Relaxed structures: P63/mmc Sr(0001) on Pm-3m TiTc(111)

1 cell of Sr(0001) on 1 of TiTc(111), with [2-1-10] along [10-1]; the film is strained by +2.1% and +2.1% in the plane and −0.9% along its normal. The learned potential PET-MAD placed the film on the substrate, for up to three pairs of terminations. DFT then relaxed up to 6 Å on each side of the interface, with the rest of the substrate held and the rest of the film rigid, and the same atoms of each slab alone.

The interface (Sr4Tc7Ti7), relaxed in r2SCAN+rVV10:
18
Lattice="4.3672 0 0 -2.1836 3.7821 0 0 0 38.4" pbc="T T F"
Ti 0.004 2.51 7.401
Tc 2.186 1.253 8.201
Ti -2.181 3.78 8.999
Tc 0.001 2.52 9.869
Ti 2.184 1.26 10.795
Tc -2.183 3.781 11.656
Ti 0 2.521 12.537
Tc 2.184 1.261 13.428
Ti -2.179 3.779 14.3
Tc -0.002 2.522 15.213
Ti 2.182 1.262 16.058
Tc -2.182 3.781 17.091
Ti -0.001 2.522 17.814
Tc 2.202 1.25 18.511
Sr -2.173 3.775 20.561
Sr 2.194 1.256 24.152
Sr 0.003 0.002 27.59
Sr 2.187 1.254 31.011

The strained slab of P63/mmc Sr(0001) alone (Sr4), relaxed in r2SCAN+rVV10:
4
Lattice="4.3672 0 0 -2.1836 3.7821 0 0 0 24" pbc="T T F"
Sr -0.004 0.023 6.841
Sr 2.175 1.267 10.253
Sr -0.006 0.024 13.738
Sr 2.179 1.276 17.159

The interface (Sr4Tc7Ti7), relaxed in r2SCAN+rVV10:
18
Lattice="4.3672 0 0 -2.1836 3.7821 0 0 0 38.4" pbc="T T F"
Tc 2.179 1.252 7.35
Ti 2.184 3.775 8.018
Tc 0 2.518 8.69
Ti 2.184 1.259 9.766
Tc -2.183 3.781 10.599
Ti 0 2.521 11.487
Tc 2.184 1.261 12.382
Ti 0 0 13.274
Tc 0.009 2.519 14.177
Ti 2.2 1.254 15.028
Tc -2.164 3.773 15.948
Ti 0.023 2.513 16.827
Tc 2.208 1.252 17.756
Ti -2.147 3.766 18.356
Sr 0.032 2.51 20.565
Sr 0.022 0.003 24.186
Sr 0.012 2.54 27.659
Sr 0.013 0.01 31.08
